Relaxed crystal structures

Cd15Be8RuO24 (P1), relaxed in r2SCAN:
{"group": "P1", "cell": {"a": 7.624, "b": 10.033, "c": 7.637, "alpha": 89.76, "beta": 98.71, "gamma": 90.09}, "sites": [["Ru", "1a", 0.817, 0.6379, 0.1593], ["Cd", "1a", 0.1442, 0.8388, 0.3357], ["Cd", "1a", 0.0895, 0.8451, 0.9103], ["Cd", "1a", 0.9066, 0.657, 0.5947], ["Cd", "1a", 0.5934, 0.156, 0.4064], ["Cd", "1a", 0.9084, 0.3446, 0.588], ["Cd", "1a", 0.8446, 0.3442, 0.1546], ["Cd", "1a", 0.6554, 0.1513, 0.8414], ["Cd", "1a", 0.3383, 0.6572, 0.6507], ["Cd", "1a", 0.6621, 0.8391, 0.856], ["Cd", "1a", 0.5884, 0.8492, 0.412], ["Cd", "1a", 0.4034, 0.6577, 0.0884], ["Cd", "1a", 0.0917, 0.1567, 0.9067], ["Cd", "1a", 0.4074, 0.3449, 0.0911], ["Cd", "1a", 0.3428, 0.3448, 0.6578], ["Cd", "1a", 0.161, 0.1505, 0.3432], ["Be", "1a", 0.9333, 0.0006, 0.5882], ["Be", "1a", 0.8357, -0.0011, 0.1878], ["Be", "1a", 0.6813, 0.4988, 0.8319], ["Be", "1a", 0.5843, 0.4976, 0.4357], ["Be", "1a", 0.4338, -0.0015, 0.0851], ["Be", "1a", 0.3341, -0.0023, 0.684], ["Be", "1a", 0.1813, 0.4978, 0.3333], ["Be", "1a", 0.0876, 0.5033, 0.9327], ["O", "1a", 0.127, 0.0003, 0.7178], ["O", "1a", 0.963, 0.0009, 0.3814], ["O", "1a", 0.5657, 0.632, 0.8737], ["O", "1a", 0.3705, 0.8644, 0.567], ["O", "1a", 0.8204, 0.8637, 0.6353], ["O", "1a", 0.1319, 0.6391, 0.8234], ["O", "1a", 0.8779, 0.5091, 0.9629], ["O", "1a", 0.715, 0.4985, 0.6267], ["O", "1a", 0.3247, 0.1363, 0.1278], ["O", "1a", 0.1281, 0.3658, 0.8229], ["O", "1a", 0.5783, 0.3607, 0.8815], ["O", "1a", 0.8799, 0.1353, 0.0735], ["O", "1a", 0.6277, -0.0001, 0.215], ["O", "1a", 0.4656, -0.0059, 0.8776], ["O", "1a", 0.065, 0.6314, 0.3767], ["O", "1a", 0.8851, 0.8568, 0.0865], ["O", "1a", 0.3234, 0.8628, 0.1329], ["O", "1a", 0.6325, 0.6395, 0.3279], ["O", "1a", 0.3768, 0.4999, 0.4629], ["O", "1a", 0.2155, 0.5, 0.1265], ["O", "1a", 0.8235, 0.1377, 0.6309], ["O", "1a", 0.6302, 0.3644, 0.3221], ["O", "1a", 0.0765, 0.3585, 0.3775], ["O", "1a", 0.3828, 0.1369, 0.5769]]}

Cd15Be8RuO24 (P1), relaxed in r2SCANh:
{"group": "P1", "cell": {"a": 7.601, "b": 10.022, "c": 7.611, "alpha": 89.86, "beta": 98.64, "gamma": 90.05}, "sites": [["Ru", "1a", 0.8226, 0.6429, 0.1592], ["Cd", "1a", 0.1461, 0.8402, 0.3362], ["Cd", "1a", 0.0915, 0.8446, 0.9086], ["Cd", "1a", 0.9063, 0.6562, 0.5952], ["Cd", "1a", 0.5938, 0.1557, 0.4062], ["Cd", "1a", 0.908, 0.3442, 0.5901], ["Cd", "1a", 0.8447, 0.3455, 0.1548], ["Cd", "1a", 0.6553, 0.1526, 0.8425], ["Cd", "1a", 0.3393, 0.657, 0.6507], ["Cd", "1a", 0.6612, 0.8407, 0.8535], ["Cd", "1a", 0.5897, 0.8477, 0.41], ["Cd", "1a", 0.404, 0.6565, 0.0891], ["Cd", "1a", 0.0921, 0.1559, 0.9068], ["Cd", "1a", 0.4066, 0.3446, 0.0922], ["Cd", "1a", 0.3431, 0.3446, 0.658], ["Cd", "1a", 0.1597, 0.152, 0.3436], ["Be", "1a", 0.9331, 0.0003, 0.5877], ["Be", "1a", 0.8361, -0.0004, 0.1863], ["Be", "1a", 0.6817, 0.4992, 0.833], ["Be", "1a", 0.5846, 0.4976, 0.435], ["Be", "1a", 0.4337, -0.0014, 0.0852], ["Be", "1a", 0.3347, -0.0019, 0.6832], ["Be", "1a", 0.1816, 0.4984, 0.3348], ["Be", "1a", 0.0871, 0.5023, 0.9331], ["O", "1a", 0.1272, 0.0002, 0.7172], ["O", "1a", 0.9637, 0.001, 0.3805], ["O", "1a", 0.5674, 0.6337, 0.8747], ["O", "1a", 0.3728, 0.8639, 0.5676], ["O", "1a", 0.821, 0.8631, 0.634], ["O", "1a", 0.1323, 0.6383, 0.8234], ["O", "1a", 0.8777, 0.5067, 0.9631], ["O", "1a", 0.7154, 0.4985, 0.6268], ["O", "1a", 0.3242, 0.1363, 0.1288], ["O", "1a", 0.1291, 0.3645, 0.8235], ["O", "1a", 0.5766, 0.3614, 0.8817], ["O", "1a", 0.8799, 0.1367, 0.0737], ["O", "1a", 0.6278, -0.0003, 0.215], ["O", "1a", 0.4658, -0.0045, 0.8773], ["O", "1a", 0.0692, 0.6333, 0.3807], ["O", "1a", 0.8855, 0.8593, 0.0825], ["O", "1a", 0.3238, 0.8623, 0.1321], ["O", "1a", 0.631, 0.6383, 0.3267], ["O", "1a", 0.3772, 0.4988, 0.4641], ["O", "1a", 0.2154, 0.5, 0.1273], ["O", "1a", 0.8231, 0.1374, 0.6312], ["O", "1a", 0.6305, 0.3636, 0.322], ["O", "1a", 0.0751, 0.3596, 0.3787], ["O", "1a", 0.3825, 0.137, 0.5757]]}

Cd16Be7RhO24 (P1), relaxed in r2SCAN:
{"group": "P1", "cell": {"a": 7.74, "b": 10.146, "c": 7.672, "alpha": 90.32, "beta": 97.43, "gamma": 90.79}, "sites": [["Cd", "1a", 0.8423, 0.6554, 0.1563], ["Cd", "1a", 0.171, 0.8444, 0.3512], ["Cd", "1a", 0.0917, 0.8297, 0.9218], ["Cd", "1a", 0.9106, 0.6541, 0.5897], ["Cd", "1a", 0.5593, 0.1657, 0.3817], ["Cd", "1a", 0.9129, 0.3616, 0.597], ["Cd", "1a", 0.8405, 0.3475, 0.1566], ["Cd", "1a", 0.6514, 0.1654, 0.8573], ["Cd", "1a", 0.3472, 0.656, 0.6576], ["Cd", "1a", 0.6498, 0.8407, 0.8442], ["Cd", "1a", 0.6014, 0.8483, 0.4027], ["Cd", "1a", 0.4092, 0.6568, 0.0967], ["Cd", "1a", 0.1061, 0.1538, 0.9137], ["Cd", "1a", 0.4005, 0.3549, 0.0848], ["Cd", "1a", 0.3441, 0.3449, 0.6522], ["Cd", "1a", 0.1519, 0.1634, 0.3389], ["Rh", "1a", 0.9259, 0.0381, 0.6071], ["Be", "1a", 0.835, -0.0005, 0.1698], ["Be", "1a", 0.6786, 0.5024, 0.831], ["Be", "1a", 0.5813, 0.504, 0.4273], ["Be", "1a", 0.4386, -0.0012, 0.0819], ["Be", "1a", 0.3472, -0.0023, 0.6851], ["Be", "1a", 0.1805, 0.5038, 0.3315], ["Be", "1a", 0.0826, 0.5, 0.9307], ["O", "1a", 0.1541, -0.0211, 0.7404], ["O", "1a", 0.9773, -0.004, 0.3471], ["O", "1a", 0.5678, 0.6344, 0.8795], ["O", "1a", 0.39, 0.8627, 0.5726], ["O", "1a", 0.8112, 0.8476, 0.6323], ["O", "1a", 0.1283, 0.631, 0.8152], ["O", "1a", 0.8732, 0.5002, 0.9591], ["O", "1a", 0.7079, 0.5045, 0.6211], ["O", "1a", 0.3309, 0.1399, 0.1293], ["O", "1a", 0.1298, 0.3612, 0.8233], ["O", "1a", 0.5642, 0.3689, 0.8727], ["O", "1a", 0.8799, 0.1402, 0.0648], ["O", "1a", 0.63, 0.0032, 0.2109], ["O", "1a", 0.4744, 0.0026, 0.8759], ["O", "1a", 0.072, 0.6394, 0.3729], ["O", "1a", 0.8683, 0.8611, 0.0629], ["O", "1a", 0.3283, 0.864, 0.1282], ["O", "1a", 0.6268, 0.6402, 0.3189], ["O", "1a", 0.3723, 0.502, 0.4601], ["O", "1a", 0.209, 0.5044, 0.1228], ["O", "1a", 0.7591, 0.1819, 0.6088], ["O", "1a", 0.6187, 0.3721, 0.3071], ["O", "1a", 0.0673, 0.3681, 0.3737], ["O", "1a", 0.362, 0.1355, 0.5691]]}

Cd15Be8NbO24 (P1), relaxed in r2SCAN:
{"group": "P1", "cell": {"a": 7.558, "b": 10.242, "c": 7.674, "alpha": 87.91, "beta": 98.1, "gamma": 91.12}, "sites": [["Nb", "1a", 0.8102, 0.6353, 0.1248], ["Cd", "1a", 0.1459, 0.8279, 0.3745], ["Cd", "1a", 0.0977, 0.8467, 0.9067], ["Cd", "1a", 0.9378, 0.6711, 0.5888], ["Cd", "1a", 0.5952, 0.1579, 0.4106], ["Cd", "1a", 0.8933, 0.3534, 0.5805], ["Cd", "1a", 0.8637, 0.3262, 0.163], ["Cd", "1a", 0.6525, 0.1551, 0.835], ["Cd", "1a", 0.3248, 0.6552, 0.6455], ["Cd", "1a", 0.6369, 0.8448, 0.8316], ["Cd", "1a", 0.5965, 0.8407, 0.4117], ["Cd", "1a", 0.371, 0.6562, 0.0958], ["Cd", "1a", 0.0986, 0.1597, 0.8979], ["Cd", "1a", 0.4373, 0.3338, 0.0864], ["Cd", "1a", 0.3322, 0.3457, 0.6418], ["Cd", "1a", 0.1754, 0.1402, 0.3493], ["Be", "1a", 0.931, 0.0028, 0.589], ["Be", "1a", 0.8251, 0.0259, 0.2075], ["Be", "1a", 0.6806, 0.4983, 0.8208], ["Be", "1a", 0.5867, 0.5063, 0.4285], ["Be", "1a", 0.4282, -0.0015, 0.0933], ["Be", "1a", 0.3396, 0.0012, 0.6929], ["Be", "1a", 0.1838, 0.4735, 0.3126], ["Be", "1a", 0.0948, 0.489, 0.9304], ["O", "1a", 0.1276, 0.0017, 0.7149], ["O", "1a", 0.9608, 0, 0.3778], ["O", "1a", 0.5931, 0.6275, 0.9127], ["O", "1a", 0.4012, 0.8675, 0.5936], ["O", "1a", 0.8201, 0.8675, 0.6391], ["O", "1a", 0.1462, 0.6363, 0.8553], ["O", "1a", 0.8735, 0.4966, 0.9662], ["O", "1a", 0.716, 0.5253, 0.6181], ["O", "1a", 0.324, 0.1343, 0.1252], ["O", "1a", 0.1125, 0.3673, 0.8049], ["O", "1a", 0.5716, 0.3633, 0.85], ["O", "1a", 0.8769, 0.1274, 0.0641], ["O", "1a", 0.6242, -0.0002, 0.2219], ["O", "1a", 0.4605, -0.0032, 0.8896], ["O", "1a", 0.0068, 0.5825, 0.2804], ["O", "1a", 0.8715, 0.8063, 0.0709], ["O", "1a", 0.3103, 0.8623, 0.1495], ["O", "1a", 0.6382, 0.6386, 0.2908], ["O", "1a", 0.3728, 0.5112, 0.445], ["O", "1a", 0.2266, 0.4668, 0.1158], ["O", "1a", 0.8276, 0.1393, 0.6267], ["O", "1a", 0.6466, 0.3725, 0.3301], ["O", "1a", 0.0916, 0.342, 0.3872], ["O", "1a", 0.3892, 0.1378, 0.5855]]}

Cd15Be8PdO24 (P1), relaxed in r2SCAN:
{"group": "P1", "cell": {"a": 7.575, "b": 10.124, "c": 7.6, "alpha": 89.18, "beta": 99.62, "gamma": 90.38}, "sites": [["Pd", "1a", 0.7986, 0.6103, 0.1466], ["Cd", "1a", 0.1213, 0.8293, 0.3273], ["Cd", "1a", 0.0928, 0.8416, 0.9067], ["Cd", "1a", 0.9046, 0.6603, 0.5855], ["Cd", "1a", 0.5942, 0.1554, 0.4044], ["Cd", "1a", 0.9016, 0.3484, 0.5884], ["Cd", "1a", 0.8407, 0.3456, 0.1633], ["Cd", "1a", 0.6499, 0.1476, 0.841], ["Cd", "1a", 0.3592, 0.6581, 0.6708], ["Cd", "1a", 0.6747, 0.8361, 0.8724], ["Cd", "1a", 0.582, 0.8524, 0.4127], ["Cd", "1a", 0.3962, 0.6588, 0.1103], ["Cd", "1a", 0.0836, 0.1571, 0.9034], ["Cd", "1a", 0.4089, 0.3414, 0.0833], ["Cd", "1a", 0.3394, 0.3421, 0.6434], ["Cd", "1a", 0.1623, 0.1459, 0.3385], ["Be", "1a", 0.9335, 0.0017, 0.5906], ["Be", "1a", 0.8377, 0.0067, 0.1875], ["Be", "1a", 0.6896, 0.4916, 0.8359], ["Be", "1a", 0.5804, 0.5055, 0.4364], ["Be", "1a", 0.4331, -0.0036, 0.0846], ["Be", "1a", 0.3315, -0.0072, 0.6833], ["Be", "1a", 0.1736, 0.4946, 0.3275], ["Be", "1a", 0.0943, 0.4997, 0.9288], ["O", "1a", 0.1276, 0.0015, 0.7209], ["O", "1a", 0.9627, 0.0024, 0.3855], ["O", "1a", 0.5906, 0.624, 0.9191], ["O", "1a", 0.3561, 0.8584, 0.5631], ["O", "1a", 0.8189, 0.8633, 0.6386], ["O", "1a", 0.1386, 0.6377, 0.8186], ["O", "1a", 0.8892, 0.5011, 0.957], ["O", "1a", 0.7098, 0.5053, 0.6304], ["O", "1a", 0.3249, 0.1343, 0.1221], ["O", "1a", 0.1335, 0.3652, 0.818], ["O", "1a", 0.5773, 0.3576, 0.8734], ["O", "1a", 0.8776, 0.1467, 0.0789], ["O", "1a", 0.6282, 0.0022, 0.2149], ["O", "1a", 0.4672, -0.0156, 0.8773], ["O", "1a", 0.0252, 0.6163, 0.3418], ["O", "1a", 0.8987, 0.8814, 0.0802], ["O", "1a", 0.323, 0.8625, 0.1415], ["O", "1a", 0.6375, 0.647, 0.3337], ["O", "1a", 0.3686, 0.5156, 0.4638], ["O", "1a", 0.2198, 0.4935, 0.1257], ["O", "1a", 0.8253, 0.1391, 0.635], ["O", "1a", 0.6216, 0.3675, 0.3319], ["O", "1a", 0.0847, 0.3536, 0.3861], ["O", "1a", 0.3868, 0.1322, 0.5777]]}

Cd16Be7MoO24 (Pm), relaxed in r2SCAN:
{"group": "Pm", "cell": {"a": 7.708, "b": 10.247, "c": 7.733, "beta": 99.07}, "sites": [["Cd", "2c", 0, 0.143, 0], ["Cd", "2c", 0.0668, 0.1521, 0.4286], ["Cd", "2c", 0.2574, 0.3363, 0.7306], ["Cd", "2c", 0.332, 0.3361, 0.1909], ["Cd", "2c", 0.4978, 0.1482, 0.4975], ["Cd", "2c", 0.5635, 0.1554, 0.9297], ["Cd", "2c", 0.7465, 0.3289, 0.2644], ["Cd", "2c", 0.8031, 0.3336, 0.6594], ["Be", "1a", 0.2427, 0, 0.7719], ["Be", "1a", 0.3447, 0, 0.1705], ["Be", "1a", 0.7416, 0, 0.2728], ["Be", "1a", 0.8418, 0, 0.6714], ["Be", "1b", 0.0974, 0.5, 0.4322], ["Be", "1b", 0.4987, 0.5, 0.535], ["Be", "1b", 0.5692, 0.5, 0.9261], ["Mo", "1b", 0.969, 0.5, 0.0009], ["O", "1a", 0.0357, 0, 0.7987], ["O", "1a", 0.3728, 0, 0.9647], ["O", "1a", 0.536, 0, 0.3011], ["O", "1a", 0.8717, 0, 0.4645], ["O", "1b", 0.1387, 0.5, 0.2191], ["O", "1b", 0.2918, 0.5, 0.5578], ["O", "1b", 0.6404, 0.5, 0.7349], ["O", "1b", 0.7519, 0.5, 0.086], ["O", "2c", 0.0361, 0.3444, 0.8966], ["O", "2c", 0.233, 0.1351, 0.2166], ["O", "2c", 0.2865, 0.1322, 0.6593], ["O", "2c", 0.4692, 0.3634, 0.9621], ["O", "2c", 0.5424, 0.3626, 0.4318], ["O", "2c", 0.73, 0.1333, 0.7185], ["O", "2c", 0.7857, 0.1342, 0.1602], ["O", "2c", 0.9911, 0.3637, 0.4679]]}

Cd15Be8AuO24 (P1), relaxed in r2SCAN:
{"group": "P1", "cell": {"a": 7.616, "b": 10.113, "c": 7.626, "alpha": 89.61, "beta": 99.43, "gamma": 89.96}, "sites": [["Au", "1a", 0.8792, 0.681, 0.0842], ["Cd", "1a", 0.1602, 0.8566, 0.3277], ["Cd", "1a", 0.1029, 0.8303, 0.8903], ["Cd", "1a", 0.8985, 0.6497, 0.5544], ["Cd", "1a", 0.5859, 0.1516, 0.4125], ["Cd", "1a", 0.9053, 0.3393, 0.5926], ["Cd", "1a", 0.8278, 0.3572, 0.1673], ["Cd", "1a", 0.6536, 0.1637, 0.8467], ["Cd", "1a", 0.3438, 0.664, 0.6457], ["Cd", "1a", 0.6604, 0.8528, 0.8302], ["Cd", "1a", 0.5967, 0.8403, 0.3988], ["Cd", "1a", 0.4333, 0.6492, 0.0949], ["Cd", "1a", 0.0805, 0.1474, 0.911], ["Cd", "1a", 0.3985, 0.3357, 0.0906], ["Cd", "1a", 0.3354, 0.351, 0.657], ["Cd", "1a", 0.1512, 0.1653, 0.3417], ["Be", "1a", 0.9366, -0.0016, 0.5873], ["Be", "1a", 0.8338, 0.0119, 0.1911], ["Be", "1a", 0.6838, 0.5, 0.8315], ["Be", "1a", 0.5809, 0.4987, 0.4377], ["Be", "1a", 0.4347, -0.0024, 0.0831], ["Be", "1a", 0.3351, 0.0051, 0.6838], ["Be", "1a", 0.1843, 0.5051, 0.3222], ["Be", "1a", 0.0912, 0.4961, 0.925], ["O", "1a", 0.1303, -0.0008, 0.719], ["O", "1a", 0.9675, 0.0063, 0.3822], ["O", "1a", 0.5796, 0.6411, 0.8675], ["O", "1a", 0.3828, 0.8712, 0.5679], ["O", "1a", 0.8322, 0.8588, 0.6266], ["O", "1a", 0.1237, 0.625, 0.7947], ["O", "1a", 0.8816, 0.4977, 0.9684], ["O", "1a", 0.7167, 0.4931, 0.6297], ["O", "1a", 0.3175, 0.1295, 0.1315], ["O", "1a", 0.1274, 0.3553, 0.8276], ["O", "1a", 0.57, 0.3694, 0.8843], ["O", "1a", 0.8744, 0.1496, 0.0844], ["O", "1a", 0.6272, 0.0029, 0.2183], ["O", "1a", 0.4698, 0.0029, 0.8771], ["O", "1a", 0.0738, 0.6457, 0.3474], ["O", "1a", 0.8913, 0.8863, 0.0728], ["O", "1a", 0.3312, 0.8565, 0.1194], ["O", "1a", 0.6341, 0.633, 0.3368], ["O", "1a", 0.3718, 0.5039, 0.4645], ["O", "1a", 0.2245, 0.5024, 0.1178], ["O", "1a", 0.8221, 0.1329, 0.6372], ["O", "1a", 0.6167, 0.3598, 0.3291], ["O", "1a", 0.0705, 0.3725, 0.3785], ["O", "1a", 0.3744, 0.1435, 0.5772]]}

AgCd15Be8O24 (P1), relaxed in r2SCAN:
{"group": "P1", "cell": {"a": 7.607, "b": 10.092, "c": 7.623, "alpha": 89.58, "beta": 99.32, "gamma": 90.32}, "sites": [["Ag", "1a", 0.8167, 0.6312, 0.1517], ["Cd", "1a", 0.1366, 0.8367, 0.3313], ["Cd", "1a", 0.09, 0.8424, 0.9073], ["Cd", "1a", 0.9028, 0.6591, 0.5878], ["Cd", "1a", 0.5944, 0.1576, 0.4037], ["Cd", "1a", 0.9077, 0.347, 0.5912], ["Cd", "1a", 0.842, 0.3447, 0.1594], ["Cd", "1a", 0.654, 0.152, 0.8404], ["Cd", "1a", 0.3498, 0.6568, 0.6633], ["Cd", "1a", 0.6669, 0.8428, 0.8579], ["Cd", "1a", 0.5846, 0.8519, 0.4111], ["Cd", "1a", 0.4045, 0.6582, 0.1002], ["Cd", "1a", 0.0878, 0.1557, 0.9055], ["Cd", "1a", 0.4066, 0.3431, 0.0859], ["Cd", "1a", 0.3422, 0.3414, 0.65], ["Cd", "1a", 0.16, 0.1502, 0.3397], ["Be", "1a", 0.9342, 0.0014, 0.588], ["Be", "1a", 0.8365, 0.0019, 0.1859], ["Be", "1a", 0.6887, 0.4945, 0.8347], ["Be", "1a", 0.5826, 0.5029, 0.4366], ["Be", "1a", 0.4337, -0.0014, 0.0846], ["Be", "1a", 0.3329, -0.0039, 0.6836], ["Be", "1a", 0.1801, 0.4968, 0.3315], ["Be", "1a", 0.0921, 0.4993, 0.9311], ["O", "1a", 0.1276, 0.0009, 0.7188], ["O", "1a", 0.9639, 0.0017, 0.3822], ["O", "1a", 0.5857, 0.6318, 0.8966], ["O", "1a", 0.3653, 0.8607, 0.5682], ["O", "1a", 0.8212, 0.8644, 0.6347], ["O", "1a", 0.1338, 0.6368, 0.82], ["O", "1a", 0.8861, 0.4936, 0.9577], ["O", "1a", 0.7142, 0.5002, 0.6288], ["O", "1a", 0.325, 0.1356, 0.1265], ["O", "1a", 0.1365, 0.3633, 0.822], ["O", "1a", 0.5763, 0.3605, 0.8775], ["O", "1a", 0.8792, 0.1405, 0.0758], ["O", "1a", 0.6281, 0.0019, 0.2149], ["O", "1a", 0.4662, -0.0069, 0.8772], ["O", "1a", 0.0534, 0.627, 0.3641], ["O", "1a", 0.8893, 0.869, 0.0809], ["O", "1a", 0.3235, 0.863, 0.1345], ["O", "1a", 0.627, 0.6444, 0.3371], ["O", "1a", 0.3735, 0.5059, 0.4671], ["O", "1a", 0.2192, 0.498, 0.1271], ["O", "1a", 0.825, 0.1389, 0.6317], ["O", "1a", 0.6266, 0.3681, 0.3242], ["O", "1a", 0.0791, 0.3579, 0.3816], ["O", "1a", 0.3851, 0.1338, 0.5745]]}

Cd15Be8TaO24 (P1), relaxed in r2SCAN:
{"group": "P1", "cell": {"a": 7.56, "b": 10.249, "c": 7.672, "alpha": 87.9, "beta": 98.05, "gamma": 91.18}, "sites": [["Ta", "1a", 0.8112, 0.6338, 0.1255], ["Cd", "1a", 0.1457, 0.8282, 0.3731], ["Cd", "1a", 0.0992, 0.8461, 0.9063], ["Cd", "1a", 0.938, 0.6714, 0.5883], ["Cd", "1a", 0.5976, 0.1582, 0.4113], ["Cd", "1a", 0.8953, 0.3536, 0.5806], ["Cd", "1a", 0.8667, 0.3256, 0.1643], ["Cd", "1a", 0.6542, 0.1549, 0.8355], ["Cd", "1a", 0.3221, 0.6559, 0.6418], ["Cd", "1a", 0.6382, 0.844, 0.8326], ["Cd", "1a", 0.5978, 0.8413, 0.4123], ["Cd", "1a", 0.3716, 0.6559, 0.0975], ["Cd", "1a", 0.1003, 0.1596, 0.8979], ["Cd", "1a", 0.4393, 0.3334, 0.0876], ["Cd", "1a", 0.3343, 0.3453, 0.6422], ["Cd", "1a", 0.1782, 0.1394, 0.3501], ["Be", "1a", 0.9327, 0.0028, 0.5896], ["Be", "1a", 0.8265, 0.0264, 0.208], ["Be", "1a", 0.6828, 0.4975, 0.8217], ["Be", "1a", 0.5882, 0.5065, 0.4296], ["Be", "1a", 0.4297, -0.0016, 0.0935], ["Be", "1a", 0.3417, 0.0008, 0.6934], ["Be", "1a", 0.1838, 0.4733, 0.313], ["Be", "1a", 0.0972, 0.4886, 0.9306], ["O", "1a", 0.1295, 0.0015, 0.7151], ["O", "1a", 0.962, 0.0003, 0.3782], ["O", "1a", 0.5976, 0.6265, 0.918], ["O", "1a", 0.4032, 0.8671, 0.5946], ["O", "1a", 0.8215, 0.8676, 0.64], ["O", "1a", 0.149, 0.6358, 0.8555], ["O", "1a", 0.8761, 0.4967, 0.967], ["O", "1a", 0.7173, 0.5255, 0.6193], ["O", "1a", 0.3255, 0.134, 0.125], ["O", "1a", 0.1141, 0.3671, 0.805], ["O", "1a", 0.5734, 0.363, 0.8508], ["O", "1a", 0.8786, 0.1274, 0.0643], ["O", "1a", 0.6257, 0, 0.2222], ["O", "1a", 0.4626, -0.0036, 0.8901], ["O", "1a", 0.0079, 0.5796, 0.2833], ["O", "1a", 0.8747, 0.8047, 0.0717], ["O", "1a", 0.3118, 0.8621, 0.1495], ["O", "1a", 0.6404, 0.6388, 0.292], ["O", "1a", 0.3743, 0.511, 0.4454], ["O", "1a", 0.2284, 0.4663, 0.1162], ["O", "1a", 0.8297, 0.1393, 0.6275], ["O", "1a", 0.6489, 0.373, 0.3308], ["O", "1a", 0.0945, 0.3405, 0.3883], ["O", "1a", 0.3917, 0.1374, 0.5863]]}

Cd15Be8ZrO24 (P1), relaxed in r2SCAN:
{"group": "P1", "cell": {"a": 7.637, "b": 10.1, "c": 7.64, "alpha": 89.86, "beta": 98.45, "gamma": 90.25}, "sites": [["Zr", "1a", 0.8213, 0.6529, 0.139], ["Cd", "1a", 0.1614, 0.8368, 0.3578], ["Cd", "1a", 0.0921, 0.8488, 0.9026], ["Cd", "1a", 0.9254, 0.6558, 0.5934], ["Cd", "1a", 0.5896, 0.1552, 0.4012], ["Cd", "1a", 0.8981, 0.3442, 0.5845], ["Cd", "1a", 0.8518, 0.326, 0.1595], ["Cd", "1a", 0.6547, 0.157, 0.8323], ["Cd", "1a", 0.3595, 0.6516, 0.6745], ["Cd", "1a", 0.6497, 0.8529, 0.8287], ["Cd", "1a", 0.5939, 0.8454, 0.4117], ["Cd", "1a", 0.3859, 0.6605, 0.0942], ["Cd", "1a", 0.0991, 0.1576, 0.9057], ["Cd", "1a", 0.4223, 0.3406, 0.0903], ["Cd", "1a", 0.3357, 0.3459, 0.6479], ["Cd", "1a", 0.1618, 0.148, 0.3446], ["Be", "1a", 0.9338, 0.0003, 0.5805], ["Be", "1a", 0.8318, -0.004, 0.1848], ["Be", "1a", 0.687, 0.4982, 0.8339], ["Be", "1a", 0.5863, 0.5027, 0.4338], ["Be", "1a", 0.4324, 0, 0.0864], ["Be", "1a", 0.3344, 0.0025, 0.6864], ["Be", "1a", 0.1831, 0.4923, 0.3237], ["Be", "1a", 0.0919, 0.4932, 0.9325], ["O", "1a", 0.1266, 0.0024, 0.7098], ["O", "1a", 0.9647, -0.0069, 0.3721], ["O", "1a", 0.5996, 0.6381, 0.9129], ["O", "1a", 0.3847, 0.8599, 0.5825], ["O", "1a", 0.8293, 0.8602, 0.6301], ["O", "1a", 0.1355, 0.6353, 0.8317], ["O", "1a", 0.8816, 0.5012, 0.9787], ["O", "1a", 0.7137, 0.5129, 0.6282], ["O", "1a", 0.3286, 0.1373, 0.132], ["O", "1a", 0.1185, 0.3639, 0.8134], ["O", "1a", 0.5751, 0.3663, 0.8682], ["O", "1a", 0.8773, 0.1224, 0.0622], ["O", "1a", 0.6266, -0.0056, 0.2133], ["O", "1a", 0.4605, 0.0015, 0.8796], ["O", "1a", 0.0379, 0.6246, 0.3293], ["O", "1a", 0.8682, 0.8418, 0.0794], ["O", "1a", 0.3131, 0.8663, 0.1327], ["O", "1a", 0.6425, 0.6369, 0.3074], ["O", "1a", 0.3753, 0.5122, 0.4564], ["O", "1a", 0.2221, 0.4877, 0.1215], ["O", "1a", 0.8209, 0.1342, 0.6191], ["O", "1a", 0.6393, 0.368, 0.3282], ["O", "1a", 0.0814, 0.3581, 0.3803], ["O", "1a", 0.3831, 0.1363, 0.5759]]}
